Relaxed crystal structures

YPd6Sn (Fm-3m), relaxed in PBEsol:
{"group": "Fm-3m", "cell": {"a": 8.024}, "sites": [["Y", "4a", 0, 0, 0], ["Sn", "4b", 0.5, 0.5, 0.5], ["Pd", "24d", 0, 0.25, 0.25]]}

GdPd6Sn (Fm-3m), relaxed in r2SCAN:
{"group": "Fm-3m", "cell": {"a": 8.111}, "sites": [["Gd", "4a", 0, 0, 0], ["Sn", "4b", 0.5, 0.5, 0.5], ["Pd", "24d", 0, 0.25, 0.25]]}

Pd2HfSn (Fm-3m), relaxed in PBEsol:
{"group": "Fm-3m", "cell": {"a": 6.521}, "sites": [["Hf", "4a", 0, 0, 0], ["Pd", "8c", 0.25, 0.25, 0.25], ["Sn", "4b", 0.5, 0.5, 0.5]]}

Sc6Pd16Sn7 (Fm-3m), relaxed in r2SCAN:
{"group": "Fm-3m", "cell": {"a": 12.842}, "sites": [["Sc", "24e", 0.2226, 0, 0], ["Pd", "32f", 0.1569, 0.1569, 0.1569], ["Pd", "32f", 0.3804, 0.3804, 0.3804], ["Sn", "4b", 0.5, 0.5, 0.5], ["Sn", "24d", 0, 0.25, 0.25]]}

ThPd6Sn (Fm-3m), relaxed in r2SCAN:
{"group": "Fm-3m", "cell": {"a": 8.195}, "sites": [["Th", "4a", 0, 0, 0], ["Sn", "4b", 0.5, 0.5, 0.5], ["Pd", "24d", 0, 0.25, 0.25]]}

ZrPd6Sn (Fm-3m), relaxed in r2SCAN:
{"group": "Fm-3m", "cell": {"a": 7.999}, "sites": [["Zr", "4a", 0, 0, 0], ["Sn", "4b", 0.5, 0.5, 0.5], ["Pd", "24d", 0, 0.25, 0.25]]}

PaPd6Sn (Fm-3m), relaxed in r2SCAN:
{"group": "Fm-3m", "cell": {"a": 8.122}, "sites": [["Pa", "4a", 0, 0, 0], ["Sn", "4b", 0.5, 0.5, 0.5], ["Pd", "24d", 0, 0.25, 0.25]]}
